Relaxed surfaces of Mg3SiN (Pm-3m)

Miller indices refer to the conventional cell with roughly a = 4.2 Å. A slab's termination, or an adsorbate's site, needn't be the most stable one. Unless it was free, the lattice is the bulk crystal's, which may come from another functional.

A (111) slab (36 Mg, 12 N and 12 Si atoms), relaxed in PBEsol:
60
Lattice="5.9668 0 0 0 10.3349 0 0 0 28.9357" pbc="T T F"
Si 0 3.414 8.248
Si 2.981 8.514 8.204
Mg 1.526 0.842 8.338
Mg 4.441 0.849 8.333
Mg 5.963 8.501 8.282
Mg 2.98 3.409 8.398
Mg 1.496 5.966 8.406
Mg 4.472 5.962 8.408
N 5.962 10.246 9.313
N 0 6.872 9.537
N 2.983 1.666 9.576
Si 2.983 5.131 10.65
Mg 1.525 2.667 10.815
Mg 4.443 2.669 10.812
Mg 0.002 5.153 10.81
Mg 1.539 7.645 10.79
Mg 4.429 7.643 10.79
Mg 2.986 0.001 10.861
Si 0.003 0.001 11.004
N 0.001 3.436 12.046
N 2.986 8.606 12.005
Si 2.985 1.691 13.2
Mg 1.482 4.331 13.231
Mg 4.487 4.331 13.231
Si 0.002 6.916 13.163
Mg 2.985 6.893 13.236
Mg 0.001 1.763 13.293
Mg 1.519 9.421 13.296
Mg 4.453 9.42 13.296
N 2.985 5.171 14.442
N 0.002 0.004 14.453
Mg 2.984 3.412 15.602
Mg 1.469 6.09 15.599
Mg 4.502 6.09 15.599
Mg 1.503 0.845 15.664
Mg 4.465 0.844 15.664
Si 0.001 3.484 15.695
Mg 0.001 8.617 15.659
Si 2.985 8.594 15.732
N 2.984 1.74 16.849
N 0.003 6.904 16.89
Si 2.987 5.174 17.891
Mg 0.003 5.174 18.035
Mg 2.986 0.022 18.086
Mg 1.46 2.506 18.083
Mg 4.509 2.508 18.08
Mg 1.446 7.867 18.105
Mg 4.522 7.865 18.106
Si 0 0.044 18.245
N 0 3.509 19.319
N 2.984 8.638 19.358
N 2.978 5.264 19.582
Mg 5.963 1.766 20.497
Mg 1.488 9.548 20.487
Mg 4.479 9.544 20.489
Si 2.983 1.761 20.648
Mg 1.458 4.326 20.562
Mg 4.509 4.333 20.558
Mg 2.979 7.009 20.614
Si 5.965 6.996 20.691

A (111) slab (18 Mg, 6 N and 6 Si atoms), relaxed in PBEsol with the first 10 atoms held:
30
Lattice="5.9668 0 0 2.9834 5.1674 0 0 0 27.7177" pbc="T T F"
Si 0 0 12.032
Mg 2.983 0 12.032
Mg 1.492 2.584 12.032
Mg 4.475 2.584 12.032
N 2.983 1.722 13.25
Mg 1.492 0.861 14.468
Mg 4.475 0.861 14.468
Mg 2.983 3.445 14.468
Si 5.967 3.445 14.468
N 0 0 15.686
Si 5.967 3.445 7.052
Mg 1.504 0.868 7.226
Mg 4.463 0.868 7.226
Mg 2.983 3.431 7.226
N 0 0 8.348
Si 2.983 1.722 9.491
Mg 5.967 1.73 9.62
Mg 4.481 4.303 9.62
Mg 7.452 4.303 9.62
N 5.967 3.445 10.843
Mg 5.967 1.728 16.899
Mg 4.48 4.303 16.899
Mg 7.454 4.303 16.899
Si 2.983 1.722 17.017
N 5.967 3.445 18.216
Si 0 0 19.197
Mg 2.983 0.006 19.358
Mg 1.497 2.581 19.358
Mg 4.47 2.581 19.358
N 2.983 1.722 20.251

A (100) slab (12 Mg, 4 N and 4 Si atoms), relaxed in PBEsol with the first 10 atoms held:
20
Lattice="4.2192 0 0 0 4.2192 0 0 0 29.0872" pbc="T T F"
Si 0 0 11.379
Mg 2.11 2.11 11.379
Mg 2.11 0 13.489
Mg 0 2.11 13.489
N 2.11 2.11 13.489
Si 0 0 15.598
Mg 2.11 2.11 15.598
Mg 2.11 0 17.708
Mg 0 2.11 17.708
N 2.11 2.11 17.708
Mg 2.11 2.11 7.132
Si 0 0 7.212
Mg 2.11 0 9.3
Mg 0 2.11 9.3
N 2.11 2.11 9.255
Mg 2.11 2.11 19.804
Si 0 0 19.888
Mg 2.11 0 21.83
Mg 0 2.11 21.83
N 2.11 2.11 21.975

A (310) slab (48 Mg, 16 N and 16 Si atoms), relaxed in PBEsol:
80
Lattice="8.4384 0 0 0 13.3423 0 0 0 24.9938" pbc="T T F"
Si 8.436 3.577 6.901
Mg 8.292 12.518 7.03
Mg 2.374 3.062 7.927
Mg 6.107 3.063 7.933
Si 0.065 1.564 8.02
Mg 2.427 9.92 8.036
N 1.25 11.507 8.019
Mg 6.211 9.909 8.063
N 6.354 7.914 8.509
N 2.138 7.956 8.513
Si 4.262 1.408 8.607
Mg 0.022 8.103 8.615
Mg 4.258 7.857 8.711
Mg 2.407 12.879 8.985
Mg 6.1 12.824 9.101
Mg 1.997 6.006 9.209
Mg 6.493 5.989 9.205
Si 0.003 10.953 9.187
N 2.168 4.021 9.785
N 6.315 4.024 9.802
Si 4.311 10.666 9.779
Mg 0.018 3.875 9.858
Mg 4.239 4.053 10.068
Mg 2.178 8.467 10.61
Mg 6.309 8.459 10.614
Mg 2.242 2.045 10.658
Mg 6.201 2.063 10.691
N 6.336 0.016 11.136
Mg 8.436 0.103 11.061
Si 0.024 6.664 11.131
N 2.099 13.323 11.063
Si 4.24 6.645 11.207
Mg 4.225 13.292 11.241
Mg 2.026 11.313 11.657
Mg 6.472 11.33 11.688
Mg 2.101 4.783 11.821
Mg 6.354 4.806 11.844
Si 0.002 2.665 12.392
Mg 4.26 9.492 12.39
N 2.157 9.338 12.497
N 6.376 9.341 12.496
Si 4.221 2.672 12.601
Mg 0.041 9.187 12.604
Mg 2.135 0.531 13.15
Mg 6.32 0.554 13.172
Mg 2.252 7.349 13.306
Mg 6.245 7.366 13.337
Mg 0.006 5.387 13.753
Si 0.02 12.034 13.787
Mg 4.217 5.233 13.933
N 2.117 5.321 13.857
N 6.318 5.356 13.931
Si 4.243 12.015 13.863
Mg 1.982 3.274 14.303
Mg 6.462 3.292 14.336
Mg 2.09 10.221 14.38
Mg 6.397 10.212 14.383
Mg 0.02 1.283 14.926
Mg 4.237 1.462 15.136
N 2.095 1.313 15.192
N 6.387 1.316 15.209
Si 0.092 8.013 15.215
Si 4.222 7.726 15.807
Mg 2.274 12.69 15.788
Mg 6.216 12.673 15.785
Mg 1.881 5.855 15.893
Mg 6.627 5.8 16.009
Mg 0.039 10.822 16.283
Si 0.043 3.929 16.386
Mg 4.241 10.576 16.379
N 6.357 10.724 16.48
N 2.135 10.766 16.484
Mg 1.992 8.77 16.93
Si 4.284 3.773 16.974
N 5.469 7.172 16.975
Mg 6.646 8.759 16.958
Mg 1.888 2.274 17.06
Mg 6.594 2.275 17.066
Mg 4.073 6.161 17.963
Si 4.217 1.76 18.093

A (221) slab (48 Mg, 16 N and 16 Si atoms), relaxed in PBEsol with the first 26 atoms held:
80
Lattice="9.4344 0 0 -3.7738 11.3213 0 0 0 25.5712" pbc="T T F"
Mg 4.717 0 11.379
N -0.943 2.83 11.379
Mg 3.774 2.83 11.379
Mg 2.83 5.661 11.379
N -2.83 8.491 11.379
Mg 1.887 8.491 11.379
Si 1.887 0.629 12.082
Mg 0.943 3.459 12.082
Si 0 6.29 12.082
Mg -0.943 9.12 12.082
Mg 8.491 1.258 12.786
N 2.83 4.088 12.786
Mg 7.548 4.088 12.786
Mg 6.604 6.919 12.786
N 0.943 9.749 12.786
Mg 5.661 9.749 12.786
Si 5.661 1.887 13.489
Mg 4.717 4.717 13.489
Si 3.774 7.548 13.489
Mg 2.83 10.378 13.489
Mg 2.83 2.516 14.192
Mg 1.887 5.346 14.192
N 6.604 5.346 14.192
Mg 0.943 8.176 14.192
Mg 0 11.007 14.192
N 4.717 11.007 14.192
Mg 0.69 2.217 7.604
Mg -1.278 7.864 7.569
Mg 6.964 5.087 7.722
Mg 4.952 10.961 7.717
Si 7.428 2.285 7.754
Si 5.451 8.214 7.792
Mg 5.731 0.319 8.621
N 0.941 0.424 8.62
Mg 4.752 3.101 8.557
Mg 3.882 6.038 8.58
N -0.949 6.074 8.605
Mg 2.885 8.812 8.615
Si 2.107 3.865 9.123
N 5.512 4.92 9.149
Si 0.229 9.508 9.06
Mg 2.812 0.885 9.306
Mg 0.935 6.589 9.256
Mg -0.651 4.233 9.712
Mg -2.675 9.931 9.716
N 4.712 1.578 9.958
N 2.843 7.207 9.969
Mg -1.881 7.064 10.147
Mg -0.056 1.351 10.152
Si 3.739 10.66 10.631
Mg 6.646 2.123 10.664
Mg 4.691 7.997 10.678
Si 5.694 5.011 10.828
Si -1.909 8.774 14.752
Mg 0.882 0.434 14.905
Si 0.048 3.143 14.937
Mg -0.929 5.89 14.901
Mg 6.787 3.622 15.419
Mg 4.787 9.297 15.413
N 2.847 0.918 15.606
N 0.935 6.616 15.609
Mg 5.534 6.317 15.844
Mg 7.499 0.72 15.881
Mg 4.761 1.554 16.267
Mg 2.856 7.217 16.315
N -1.685 8.845 16.426
Si 1.709 10 16.441
Si 3.508 4.339 16.513
Mg 0.867 4.993 16.947
Mg 1.852 2.171 16.962
N 6.539 2.295 16.958
Mg -0.002 7.825 17.006
N 4.667 7.952 16.963
Mg -1.044 10.702 17.01
Si 0.177 0.168 17.814
Si -1.681 5.562 17.791
Mg 6.472 8.11 17.842
Mg 8.338 2.642 17.853
Mg 5.668 3.862 17.987
Mg 3.857 9.605 17.982
